Triclinic Mo2FeTe4 from first principles

This crystal was derived from Mo2RuTe4 (P-1; itself a constructed crystal) by replacing Ru by Fe.

Method
HSE06: hybrid DFT, gave the structure
r2SCAN: meta-GGA DFT, relaxed for itself
PET-OMat-S: machine-learned potential, relaxed for itself
r2SCAN+rVV10: meta-GGA DFT, at the HSE06 geometry

Computing times, on virtual CPUs of a shared AMD EPYC server
Method | k-points | One run
HSE06 | 4×4×4 | 87 s on 6 CPUs
r2SCAN | 4×4×4 | 80 s on 2 CPUs
r2SCAN+rVV10 | 4×4×4 | 46 s on 2 CPUs
PET-OMat-S | n/a | under 1 s on 1 CPU
One run is the wall time to compute the 14-atom cell from scratch, at fixed geometry with those k-points, plus any analysis of its bands, orbitals and charges, which differs between methods.

The properties listed below are for a state with no moment on Fe. Spin-orbit coupling is left out of the properties listed below, though the crystal holds Te.

Structure
Triclinic, P-1 (No. 2), with a = 6.983 Å, b = 6.985 Å, c = 7.119 Å, α = 93.7°, β = 93.5°, γ = 94.6°
Mo 2i (0.748, 0.083, 0.450), 2i (0.465, 0.249, 0.589)
Fe 2i (0.405, 0.054, 0.245)
Te 2i (0.307, 0.107, 0.894), 2i (0.127, 0.232, 0.376), 2i (0.199, 0.732, 0.207), 2i (0.614, 0.376, 0.266)

Properties
Property | Method and value
Band gap (eV) | HSE06 gives 0.59, r2SCAN gives 0.16, r2SCAN+rVV10 gives 0.08
Formation energy (eV/atom) | HSE06 gives −0.123, r2SCAN gives −0.204, PET-OMat-S gives −0.241
Volume per atom (Å³) | HSE06 gives 24.62, r2SCAN gives 24.96, PET-OMat-S gives 24.87
Bulk modulus (GPa) | PET-OMat-S gives 38
Highest TO phonon at Γ (cm⁻¹) | PET-OMat-S gives 295

In HSE06 the gap is direct.

Stability
At 0 K, PBEsol in a DFT program finds no imaginary vibration at the zone centre.